Relaxed structures from a DFT study of interstitial H in a stack of orthorhombic Hf0.5Zr0.5O2 between TiN(111) electrodes

They can include metastable forms and reference structures, such as a clean host or a free molecule. Learned potentials proposed many of the starting structures, and made any amorphous part.

A periodic cell (HHf36N60O144Ti80Zr36, net moment 1.1 μB), relaxed in r2SCAN:
357
Lattice="15.1531 0 0 0 10.5307 0 -2.4378 1.1262 24.9902" pbc="T T T"
Ti 8.756 0.156 -0.002
Ti 1.097 2.757 0.043
Ti 10.161 2.771 0.022
Ti 4.08 2.851 0.024
Ti 1.099 8.029 0.043
Ti 4.099 8.118 0.016
Ti 2.664 0.178 0.083
Ti 2.651 5.438 0.075
N 7.181 1.09 1.045
N 10.218 6.301 1
N 1.112 1.025 1.144
N 10.254 1.024 1.087
N 4.153 1.087 1.125
N 13.256 1.054 1.094
N 2.597 3.679 1.141
N 5.643 3.727 1.074
N 8.69 3.703 1.06
N 11.726 3.668 1.068
N 14.74 3.67 1.102
N 1.111 6.293 1.143
N 4.143 6.348 1.122
N 13.239 6.3 1.075
N 7.172 6.35 1.063
N 2.602 8.947 1.146
N 8.692 8.945 1.065
N 11.744 8.921 1.093
N 14.754 8.94 1.125
N 5.653 8.988 1.095
Ti 10.216 4.587 2.246
Ti 8.692 7.192 2.224
Ti 8.685 1.935 2.265
Ti 11.739 1.932 2.275
Ti 14.746 1.92 2.323
Ti 2.62 1.951 2.338
Ti 5.656 1.96 2.268
Ti 13.244 4.54 2.278
Ti 1.114 4.558 2.329
Ti 4.14 4.578 2.322
Ti 7.18 4.561 2.253
Ti 2.618 7.212 2.338
Ti 5.658 7.231 2.264
Ti 11.733 7.196 2.263
Ti 14.743 7.178 2.326
Ti 1.103 9.831 2.332
Ti 4.154 9.844 2.322
Ti 7.18 9.836 2.261
Ti 10.215 9.839 2.3
Ti 13.246 9.804 2.295
N 5.664 0.203 3.513
N 8.706 0.184 3.501
N 11.733 0.172 3.531
N 7.183 2.821 3.496
N 10.217 2.811 3.508
N 13.235 2.808 3.544
N 8.705 5.448 3.484
N 11.724 5.438 3.51
N 5.662 5.461 3.508
N 4.14 8.076 3.549
N 7.19 8.084 3.496
N 10.217 8.066 3.505
N 13.23 8.067 3.548
N 2.62 0.176 3.571
N 14.744 0.178 3.568
N 1.102 2.809 3.575
N 4.137 2.815 3.553
N 2.619 5.438 3.572
N 14.741 5.438 3.559
N 1.101 8.073 3.574
Ti 7.198 1.035 4.712
Ti 8.708 3.694 4.708
Ti 7.184 6.318 4.702
Ti 10.208 6.339 4.744
Ti 8.7 8.956 4.717
Ti 1.116 1.048 4.839
Ti 13.21 1.034 4.801
Ti 4.136 1.056 4.789
Ti 10.212 1.069 4.756
Ti -0.413 3.695 4.787
Ti 2.637 3.695 4.825
Ti 5.651 3.681 4.756
Ti 11.712 3.694 4.782
Ti 1.123 6.314 4.832
Ti 4.136 6.312 4.793
Ti 13.204 6.299 4.787
Ti -0.41 8.961 4.795
Ti 2.638 8.954 4.817
Ti 5.669 8.96 4.754
Ti 11.715 8.954 4.793
N 5.705 1.949 5.936
N 8.703 1.928 5.927
N 10.21 4.546 5.934
N 7.195 4.584 5.87
N 5.677 7.212 5.929
N 8.697 7.187 5.926
N 10.2 9.816 5.936
N 7.188 9.872 5.905
N -0.43 1.929 6.005
N 2.646 1.906 6.011
N 11.721 1.959 5.967
N 4.165 4.545 5.989
N 1.106 4.573 6.002
N 13.186 4.597 6.002
N -0.434 7.194 5.993
N 2.637 7.173 5.992
N 11.714 7.219 5.966
N 1.097 9.836 6.005
N 4.168 9.819 5.958
N 13.176 9.862 6.007
Ti 7.23 2.87 7.011
Ti 5.733 5.435 7.005
Ti 8.69 5.401 7.043
Ti 7.202 8.122 6.989
Ti 5.657 10.743 7.024
Ti 8.698 10.695 7.047
Ti 1.1 2.825 7.142
Ti 10.219 2.773 7.112
Ti 13.254 2.87 7.102
Ti -0.462 5.434 7.119
Ti 11.642 5.506 7.098
Ti 10.211 8.048 7.107
Ti 1.091 8.09 7.139
Ti 4.205 8.099 7.111
Ti 13.244 8.134 7.096
Ti -0.489 10.695 7.13
Ti 11.624 10.78 7.111
Ti 4.221 2.797 7.151
Ti 2.66 5.392 7.159
Ti 2.685 10.632 7.166
O 5.823 9.018 8.129
O 5.85 3.695 8.184
O 7.165 6.363 8.156
O 1.228 1.118 8.343
O -0.555 3.522 8.443
O 8.714 3.627 8.434
O 1.183 6.407 8.351
O -0.565 8.793 8.427
O 4.24 0.927 8.488
O 9.923 1.033 8.494
O 9.95 6.284 8.478
O 8.715 8.826 8.464
Zr 2.678 2.282 9.551
Zr 10.479 4.487 9.565
Zr 0.748 4.733 9.567
Zr 2.627 7.566 9.565
Zr 10.477 9.763 9.557
Zr 0.723 9.998 9.569
Zr 8.097 1.854 9.712
Zr 13.121 1.716 9.816
Zr 4.915 4.421 9.835
Zr 13.09 6.991 9.813
Zr 8.116 7.106 9.772
Zr 4.836 9.658 9.783
O 6.671 0.597 10.611
O 6.636 3.173 10.717
O 11.734 3.193 10.702
O 6.67 5.842 10.695
O 6.611 8.442 10.694
O 11.703 8.451 10.71
O 11.715 0.554 10.822
O 11.709 5.817 10.84
O 1.79 0.727 11.006
O 1.348 3.264 10.972
O 1.772 5.99 11.013
O 1.316 8.566 11.018
O 9.192 3.12 11.126
O -0.804 5.534 11.059
O 9.183 5.767 11.082
O -0.799 10.797 11.09
O 9.18 11.026 11.081
O 3.998 2.89 11.187
O 9.162 8.364 11.201
O 3.946 8.155 11.268
O 14.005 2.773 11.497
O 13.99 8.037 11.469
O 4.404 10.688 11.613
O 4.415 5.411 11.661
Hf 7.737 9.746 11.925
Hf 5.544 1.799 11.998
Hf 10.562 1.839 12.022
Hf 12.909 4.41 12.048
Hf 7.748 4.473 11.951
Hf 5.519 7.081 12.008
Hf 12.897 9.666 12.042
Hf 2.718 4.438 12.129
Hf 10.58 7.102 12.071
Hf 0.476 1.781 12.2
Hf 0.473 7.072 12.191
Hf 2.711 9.707 12.151
O 6.902 0.668 13.239
O 6.457 8.574 13.246
O 11.909 0.626 13.311
O 6.462 3.299 13.255
O 11.504 3.264 13.28
O 6.903 5.934 13.265
O 11.912 5.88 13.341
O 11.514 8.531 13.301
O 1.422 3.196 13.457
O 1.816 5.835 13.464
O 1.421 8.445 13.487
O 1.772 11.084 13.491
O 8.855 3.996 13.75
O 9.537 1.362 13.793
O 9.534 6.62 13.814
O 8.841 9.268 13.763
O 4.539 1.404 13.926
O -1.254 3.95 13.915
O 3.762 3.947 13.938
O -0.591 6.533 13.924
O 4.553 6.682 13.949
O -1.258 9.229 13.886
O -0.599 1.274 13.951
O 3.763 9.229 13.96
Zr 12.857 2.182 14.547
Zr 7.821 7.506 14.547
Zr 7.839 2.24 14.554
Zr 10.498 4.84 14.608
Zr 5.454 4.862 14.55
Zr 12.898 7.471 14.63
Zr 5.459 10.125 14.552
Zr 10.492 10.105 14.592
Zr 2.833 2.165 14.705
Zr 0.457 4.822 14.677
Zr 2.835 7.434 14.719
Zr 0.414 10.04 14.75
O 6.881 0.836 15.849
O 6.482 3.473 15.84
O 6.477 8.735 15.838
O 11.914 0.87 15.9
O 11.574 3.49 15.879
O 6.877 6.09 15.856
O 11.863 6.141 15.927
O 11.528 8.759 15.88
O 1.834 0.786 16.015
O 1.377 3.424 16.037
O 1.755 6.081 15.997
O 1.422 8.705 16.046
O 8.898 2.826 16.326
O 8.866 8.088 16.33
H -0.613 3.547 16.375
O 4.442 5.397 16.369
O 9.506 5.426 16.398
O -1.232 8.02 16.428
O 4.483 10.655 16.389
O 9.506 10.701 16.378
O -1.182 2.757 16.493
O 3.805 2.775 16.453
O -0.644 5.314 16.469
O 3.822 8.039 16.461
O -0.595 10.675 16.507
Hf 5.506 1.878 17.097
Hf 10.521 1.894 17.138
Hf 7.823 4.51 17.126
Hf 5.511 7.132 17.095
Hf 10.483 7.195 17.145
Hf 7.818 9.791 17.12
Hf 2.799 4.501 17.218
Hf 12.747 4.609 17.239
Hf 2.838 9.746 17.215
Hf 12.869 9.775 17.179
Hf 0.551 1.747 17.339
Hf 0.423 7.116 17.279
O 6.504 3.22 18.395
O 11.497 3.272 18.436
O 6.824 5.868 18.426
O 6.488 8.5 18.408
O 11.51 8.524 18.44
O 6.83 11.138 18.44
O 11.86 11.155 18.45
O 1.716 5.759 18.513
O 11.809 5.912 18.486
O 1.753 11.009 18.535
O 1.459 3.132 18.612
O 1.442 8.393 18.605
O 4.44 1.339 18.784
O 4.431 6.6 18.767
O 9.477 1.39 18.875
O 3.831 3.948 18.92
O -1.284 3.987 18.918
O 8.825 3.994 18.924
O 9.45 6.638 18.875
O -1.259 9.234 18.917
O 3.833 9.211 18.941
O 8.844 9.266 18.872
O -0.613 1.314 19.026
O -0.66 6.581 18.986
Zr 7.833 2.221 19.745
Zr 12.878 2.246 19.722
Zr 5.449 4.864 19.668
Zr 10.433 4.89 19.744
Zr 7.822 7.483 19.711
Zr 12.859 7.518 19.746
Zr 5.442 10.147 19.686
Zr 10.465 10.152 19.711
Zr 2.916 2.153 19.826
Zr 0.366 4.783 19.812
Zr 2.91 7.409 19.802
Zr 0.371 10.028 19.839
O 6.436 3.544 20.989
O 1.694 6.207 21.047
O 1.693 11.473 21.043
O 11.42 3.548 21.062
O 4.187 5.793 21.102
O 6.76 6.147 21.098
O 11.873 6.184 21.083
O 6.43 8.791 21.056
O 11.445 8.829 21.06
O 4.172 11.064 21.117
O 6.733 11.427 21.103
O 11.905 11.455 21.084
O 1.42 3.586 21.255
O 8.927 8.212 21.322
O 1.413 8.844 21.269
O -1.247 2.98 21.398
O 3.889 3.11 21.434
O 9.388 5.628 21.401
O -1.235 8.25 21.401
O 3.874 8.353 21.436
O 9.414 10.923 21.359
O 8.855 2.941 21.464
O -0.725 5.528 21.484
O -0.706 10.784 21.51
Hf 7.894 9.802 22.124
Hf 0.286 1.934 22.189
Hf 5.342 2.002 22.234
Hf 7.858 4.613 22.186
Hf 2.85 4.75 22.244
Hf 0.278 7.179 22.208
Hf 5.355 7.232 22.227
Hf 2.844 9.974 22.238
Hf 10.49 2.018 22.269
Hf 12.786 4.648 22.288
Hf 10.464 7.276 22.297
Hf 12.8 9.905 22.28
O 12.209 3.041 23.621
O 6.376 3.073 23.649
O 4.601 5.681 23.601
O 11.082 5.652 23.591
O 12.228 8.309 23.622
O 10.995 10.943 23.611
O 4.74 11.053 23.632
O 1.625 5.762 23.663
O 1.628 11.038 23.656
O 7.772 11.011 23.763
O 0.205 3.063 23.854
O 0.214 8.34 23.859
Ti 10.785 3.929 24.92
Ti 4.727 4.017 24.918
Ti 9.317 6.512 24.919
Ti 6.201 6.585 24.92
Ti 10.842 9.203 24.935
Ti 4.685 9.287 24.915
Ti 9.34 1.214 24.985
Ti 3.214 1.308 24.979
Ti 12.331 1.3 24.965
Ti 3.228 6.603 24.964
Ti 12.344 6.572 24.955
Ti 7.8 9.219 24.983

A periodic cell (HHf36N60O144Ti80Zr36, net moment 0.7 μB), relaxed in r2SCAN:
357
Lattice="15.1531 0 0 0 10.5307 0 -2.4378 1.1262 24.9902" pbc="T T T"
Ti 8.752 0.134 0
Ti 11.781 0.064 -0.001
Ti 1.103 2.735 0.036
Ti 10.158 2.745 0.017
Ti 4.087 2.829 0.021
Ti 1.104 8.005 0.037
Ti 4.103 8.093 0.016
Ti 2.674 0.151 0.075
Ti 2.664 5.411 0.07
N 10.221 6.279 1
N 1.12 1.001 1.136
N 10.255 1.002 1.087
N 13.259 1.032 1.09
N 4.158 1.06 1.122
N 7.185 1.067 1.051
N 11.727 3.644 1.064
N 14.745 3.648 1.095
N 2.605 3.655 1.139
N 5.649 3.702 1.074
N 8.695 3.679 1.062
N 1.12 6.27 1.137
N 4.148 6.32 1.123
N 7.178 6.327 1.065
N 13.243 6.278 1.071
N 2.61 8.92 1.145
N 8.697 8.923 1.07
N 11.746 8.897 1.094
N 14.759 8.916 1.12
N 5.659 8.962 1.095
Ti 10.218 4.563 2.242
Ti 8.694 7.17 2.233
Ti 2.629 1.925 2.331
Ti 5.659 1.934 2.266
Ti 8.69 1.913 2.272
Ti 11.743 1.91 2.271
Ti 14.749 1.897 2.309
Ti 1.123 4.532 2.324
Ti 7.185 4.537 2.256
Ti 13.248 4.517 2.274
Ti 4.146 4.553 2.328
Ti 2.626 7.183 2.341
Ti 5.663 7.203 2.263
Ti 11.738 7.174 2.264
Ti 14.749 7.152 2.321
Ti 1.109 9.802 2.324
Ti 4.16 9.817 2.325
Ti 7.185 9.81 2.269
Ti 10.219 9.815 2.303
Ti 13.251 9.777 2.293
N 5.668 0.176 3.517
N 8.711 0.16 3.506
N 7.189 2.795 3.5
N 10.219 2.786 3.507
N 13.238 2.78 3.534
N 5.665 5.436 3.514
N 8.709 5.426 3.488
N 11.726 5.414 3.505
N 10.221 8.043 3.507
N 13.234 8.04 3.546
N 7.194 8.058 3.502
N 11.735 10.677 3.529
N 1.111 2.779 3.567
N 4.143 2.788 3.556
N 2.625 5.412 3.574
N 14.75 5.41 3.555
N 1.109 8.041 3.573
N 4.143 8.047 3.558
N 2.628 10.674 3.567
N 14.753 10.676 3.557
Ti 7.199 1.005 4.714
Ti 8.719 3.678 4.717
Ti 7.182 6.293 4.705
Ti 10.217 6.32 4.749
Ti 8.71 8.936 4.729
Ti 1.126 1.019 4.817
Ti 4.142 1.026 4.783
Ti 10.22 1.046 4.762
Ti 13.22 0.995 4.781
Ti 5.665 3.649 4.754
Ti -0.411 3.661 4.766
Ti 2.638 3.679 4.83
Ti 11.713 3.665 4.771
Ti 1.133 6.283 4.834
Ti 4.137 6.277 4.811
Ti 13.207 6.266 4.778
Ti -0.405 8.919 4.792
Ti 2.629 8.93 4.832
Ti 5.676 8.924 4.759
Ti 11.714 8.924 4.794
N 5.713 1.918 5.935
N 8.719 1.904 5.934
N 10.219 4.524 5.937
N 7.204 4.556 5.872
N 5.674 7.184 5.942
N 8.708 7.168 5.934
N 7.194 9.848 5.913
N 10.206 9.795 5.946
N -0.416 1.884 5.982
N 2.651 1.865 6.006
N 11.726 1.925 5.953
N 1.114 4.534 6.006
N 4.167 4.524 6.002
N 13.19 4.571 5.985
N 2.635 7.131 6.007
N -0.43 7.156 5.996
N 11.718 7.193 5.972
N 1.104 9.789 5.983
N 4.168 9.79 5.964
N 13.185 9.831 6.008
Ti 7.244 2.842 7.009
Ti 13.256 2.828 7.045
Ti 5.749 5.407 7.005
Ti 8.692 5.378 7.047
Ti 7.203 8.098 6.992
Ti 5.656 10.716 7.024
Ti 1.105 2.78 7.121
Ti 4.224 2.778 7.124
Ti 10.241 2.753 7.138
Ti -0.433 5.381 7.083
Ti 11.641 5.472 7.085
Ti 10.225 8.035 7.133
Ti 4.199 8.06 7.131
Ti 13.238 8.099 7.083
Ti -0.436 10.651 7.078
Ti 8.709 10.668 7.065
Ti 11.635 10.758 7.111
Ti 2.648 5.334 7.229
Ti 1.091 8.033 7.165
Ti 2.659 10.577 7.179
O 5.833 8.999 8.139
O 5.87 3.645 8.197
O 7.176 6.339 8.173
O 1.162 1.098 8.357
O -0.575 3.486 8.406
O 8.72 3.635 8.435
O 1.078 6.328 8.411
O 4.274 0.933 8.47
O 9.946 1.043 8.496
O 9.971 6.287 8.462
O -0.617 8.731 8.492
O 8.722 8.841 8.47
Zr 2.74 2.217 9.483
Zr 10.452 4.531 9.604
Zr 2.661 7.446 9.571
Zr 10.476 9.824 9.629
Zr 0.765 9.928 9.555
Zr 8.111 1.882 9.729
Zr 0.587 4.689 9.656
Zr 13.083 1.867 9.77
Zr 5.013 4.488 9.82
Zr 8.127 7.145 9.77
Zr 4.847 9.65 9.786
Zr 13.119 7.278 9.88
O 6.668 0.625 10.617
O 6.687 3.202 10.735
O 11.769 3.29 10.728
O 6.668 5.869 10.708
O 6.624 8.464 10.71
O 11.744 8.578 10.744
O -0.806 10.959 10.731
O 11.741 5.93 10.796
O 11.742 0.682 10.879
O 1.53 3.29 10.875
O 1.786 0.711 10.976
O -0.83 5.779 11.03
O 1.74 5.949 11.04
O 1.393 8.543 10.986
O 9.178 0.544 11.097
O 4.062 2.973 11.081
O 9.233 3.176 11.104
O 9.19 5.818 11.078
O -0.94 3.094 11.191
O 9.191 8.424 11.174
O 3.956 8.201 11.273
O 4.391 5.469 11.631
O -1.086 8.291 11.581
O 4.369 10.753 11.572
Hf 7.738 9.779 11.943
Hf 5.54 1.831 11.998
Hf 7.778 4.508 11.973
Hf 12.918 4.479 12.027
Hf 5.524 7.115 12.03
Hf 0.487 1.846 12.056
Hf 10.559 1.892 12.111
Hf 10.624 7.19 12.074
Hf 2.732 4.481 12.167
Hf 0.471 7.115 12.218
Hf 2.709 9.74 12.167
Hf 13.049 9.959 12.21
O 6.871 0.691 13.242
O -1.004 1.035 13.199
O 6.456 3.337 13.261
O 11.596 3.28 13.278
O 11.922 5.904 13.313
O 6.902 5.962 13.275
O 6.449 8.602 13.261
O 11.577 8.574 13.298
O 11.737 0.62 13.388
O 1.403 3.22 13.384
O 1.693 0.654 13.464
O 1.8 5.867 13.492
O 1.403 8.516 13.477
O 8.88 4.014 13.727
O 8.83 9.28 13.745
O 9.464 1.395 13.813
O 9.552 6.662 13.799
O 4.508 1.432 13.905
O -1.191 3.902 13.852
O 3.761 3.98 13.925
O -0.616 6.548 13.912
O 4.532 6.714 13.944
O 3.747 9.286 13.955
O -1.293 9.279 14.107
Zr 7.814 2.271 14.58
Zr 10.535 4.844 14.587
Zr 5.456 4.899 14.568
Zr 7.838 7.522 14.563
Zr 12.883 7.493 14.646
Zr 10.465 10.099 14.626
Zr 5.455 10.157 14.575
Zr 2.801 2.2 14.695
Zr 13.031 2.169 14.676
Zr 0.424 4.838 14.734
Zr 2.809 7.485 14.724
Zr 0.407 10.172 14.796
H -0.084 1.697 15.088
O 11.527 3.46 15.843
O 6.475 8.763 15.845
O 11.92 0.824 15.916
O 6.863 0.867 15.852
O 6.474 3.517 15.852
O 6.862 6.124 15.859
O 11.869 6.101 15.894
O 11.482 8.725 15.892
O 1.888 0.815 16.033
O 1.434 3.492 15.988
O 1.759 6.141 16.005
O 1.394 8.763 16.013
O 8.861 8.101 16.344
O 3.816 2.814 16.439
O 8.87 2.834 16.355
O 4.438 5.437 16.368
O 9.492 5.437 16.365
O 4.492 10.675 16.41
O 9.488 10.718 16.402
O -0.619 5.404 16.48
O -1.303 8.002 16.511
O 3.804 8.082 16.458
O -1.353 2.787 16.578
O -0.577 10.609 16.618
Hf 5.484 1.904 17.11
Hf 10.529 1.907 17.128
Hf 7.828 4.534 17.137
Hf 5.491 7.167 17.099
Hf 10.502 7.167 17.131
Hf 7.809 9.806 17.139
Hf 0.401 1.879 17.174
Hf 2.793 4.547 17.211
Hf 12.831 4.54 17.182
Hf 2.804 9.802 17.224
Hf 12.832 9.765 17.191
Hf 0.4 7.163 17.268
O 6.485 3.246 18.405
O 11.468 3.291 18.434
O 6.811 5.89 18.425
O 6.471 8.518 18.415
O 11.473 8.539 18.445
O 6.821 11.161 18.444
O 1.405 3.207 18.532
O 1.734 5.831 18.513
O 11.833 5.922 18.452
O 1.742 11.111 18.512
O 11.843 11.173 18.458
O 1.425 8.474 18.567
O 4.429 1.366 18.81
O 4.424 6.625 18.782
O 9.47 1.403 18.885
O 3.8 3.968 18.917
O 8.809 4.011 18.94
O 9.447 6.637 18.863
O 8.812 9.277 18.903
O -0.617 1.381 19.012
O -1.323 4.034 18.968
O -0.623 6.629 19.026
O 3.805 9.237 18.956
O -1.313 9.266 18.973
Zr 2.823 2.174 19.741
Zr 7.823 2.23 19.736
Zr 12.861 2.253 19.703
Zr 5.438 4.867 19.66
Zr 10.465 4.895 19.704
Zr 7.816 7.482 19.703
Zr 12.843 7.518 19.726
Zr 5.429 10.157 19.685
Zr 10.456 10.162 19.707
Zr 0.363 4.816 19.777
Zr 2.863 7.43 19.769
Zr 0.366 10.104 19.761
O 6.407 3.546 21
O 1.693 6.203 21.048
O 1.689 11.475 21.036
O 11.392 3.542 21.064
O 4.191 5.749 21.117
O 6.752 6.146 21.091
O 11.864 6.169 21.067
O 6.396 8.785 21.063
O 11.415 8.815 21.063
O 6.726 11.428 21.1
O 11.89 11.443 21.081
O 1.39 3.578 21.206
O 1.372 8.845 21.212
O 4.184 11 21.155
O 8.894 8.194 21.34
O -1.286 2.959 21.419
O 3.839 3.063 21.415
O 9.384 5.617 21.387
O -1.288 8.216 21.434
O 3.823 8.301 21.45
O 9.402 10.906 21.37
O 8.828 2.92 21.479
O -0.725 5.509 21.495
O -0.714 10.774 21.49
Hf 7.87 9.799 22.116
Hf 0.262 1.929 22.166
Hf 5.309 1.99 22.211
Hf 7.855 4.608 22.167
Hf 2.832 4.716 22.216
Hf 0.259 7.184 22.178
Hf 5.331 7.214 22.213
Hf 2.802 9.947 22.205
Hf 10.475 2.003 22.259
Hf 12.779 4.629 22.271
Hf 10.449 7.254 22.274
Hf 12.796 9.885 22.257
O 12.203 3.028 23.626
O 11.072 5.645 23.593
O 4.613 5.672 23.613
O 12.222 8.3 23.631
O 10.984 10.933 23.618
O 6.347 3.036 23.658
O 1.64 5.731 23.667
O 1.638 11.009 23.658
O 4.758 11.059 23.661
O 0.215 3.035 23.848
O 7.776 10.984 23.772
O 0.226 8.309 23.853
Ti 10.787 3.913 24.916
Ti 4.74 3.998 24.915
Ti 9.322 6.487 24.92
Ti 6.201 6.562 24.924
Ti 10.849 9.185 24.937
Ti 4.695 9.27 24.919
Ti 3.22 1.281 24.982
Ti 12.333 1.279 24.961
Ti 3.235 6.577 24.965
Ti 12.348 6.552 24.951
Ti 7.803 9.197 24.987
